Relaxed structures: HfPtZn

In HfPtZn, a fraction x of the Zn atoms was replaced by Cd. Every composition used one cell of 12 atoms with 4 of these sites, and the atoms and the lattice relaxed.

HfPtZn (P21/m), relaxed in r2SCAN (VASP):
{"group": "P2_1/m", "cell": {"a": 4.331, "b": 5.233, "c": 4.987, "beta": 115.73}, "sites": [["Hf", "2e", 0.2965, 0.75, 0.5927], ["Pt", "2e", 0.3906, 0.25, 0.7811], ["Zn", "2a", 0, 0, 0]]}

HfPtZn (P21/m), relaxed in PBEsol (VASP):
{"group": "P2_1/m", "cell": {"a": 4.302, "b": 5.198, "c": 4.966, "beta": 115.64}, "sites": [["Hf", "2e", 0.2956, 0.25, 0.5915], ["Pt", "2e", 0.3914, 0.75, 0.7829], ["Zn", "2a", 0, 0, 0]]}

Hf4Pt4Zn3Cd (P-1), relaxed in PBEsol (VASP):
{"group": "P-1", "cell": {"a": 4.935, "b": 6.875, "c": 6.878, "alpha": 101.09, "beta": 104.38, "gamma": 108.31}, "sites": [["Cd", "1a", 0, 0, 0], ["Hf", "2i", 0.3979, 0.9686, 0.7256], ["Hf", "2i", 0.4057, 0.4755, 0.2312], ["Pt", "2i", 0.2295, 0.1775, 0.443], ["Pt", "2i", 0.2308, 0.6721, 0.9376], ["Zn", "1g", 0, 0.5, 0.5], ["Zn", "2i", 0.0155, 0.7459, 0.2596]]}

Hf2Pt2ZnCd (P-1), relaxed in r2SCAN (VASP):
{"group": "P-1", "cell": {"a": 4.442, "b": 4.956, "c": 5.432, "alpha": 93.45, "beta": 90.02, "gamma": 116.6}, "sites": [["Cd", "1a", 0, 0, 0], ["Hf", "2i", 0.3012, 0.6022, 0.7538], ["Pt", "2i", 0.3799, 0.7598, 0.2705], ["Zn", "1b", 0, 0, 0.5]]}

Hf2Pt2ZnCd (P-1), relaxed in PBEsol (VASP):
{"group": "P-1", "cell": {"a": 4.416, "b": 4.923, "c": 5.403, "alpha": 93.61, "beta": 90.01, "gamma": 116.63}, "sites": [["Cd", "1a", 0, 0, 0], ["Hf", "2i", 0.3012, 0.6024, 0.7553], ["Pt", "2i", 0.3803, 0.7608, 0.2714], ["Zn", "1b", 0, 0, 0.5]]}

Hf4Pt4ZnCd3 (P-1), relaxed in PBEsol (VASP):
{"group": "P-1", "cell": {"a": 4.881, "b": 7.109, "c": 7.11, "alpha": 101.28, "beta": 105.68, "gamma": 108.39}, "sites": [["Cd", "1b", 0, 0, 0.5], ["Cd", "2i", 0.0101, 0.2567, 0.2465], ["Hf", "2i", 0.3791, 0.7185, 0.4703], ["Hf", "2i", 0.3882, 0.2223, 0.9719], ["Pt", "2i", 0.2585, 0.9322, 0.1912], ["Pt", "2i", 0.2626, 0.4395, 0.6975], ["Zn", "1c", 0, 0.5, 0]]}

HfPtCd (P21/m), relaxed in r2SCAN (VASP):
{"group": "P2_1/m", "cell": {"a": 4.748, "b": 5.688, "c": 4.749, "beta": 119.94}, "sites": [["Cd", "2a", 0, 0, 0], ["Hf", "2e", 0.333, 0.75, 0.6662], ["Pt", "2e", 0.3339, 0.25, 0.6675]]}

HfPtCd (P21/m), relaxed in PBEsol (VASP):
{"group": "P2_1/m", "cell": {"a": 4.718, "b": 5.644, "c": 4.721, "beta": 119.93}, "sites": [["Cd", "2a", 0, 0, 0], ["Hf", "2e", 0.3329, 0.75, 0.666], ["Pt", "2e", 0.3339, 0.25, 0.6677]]}
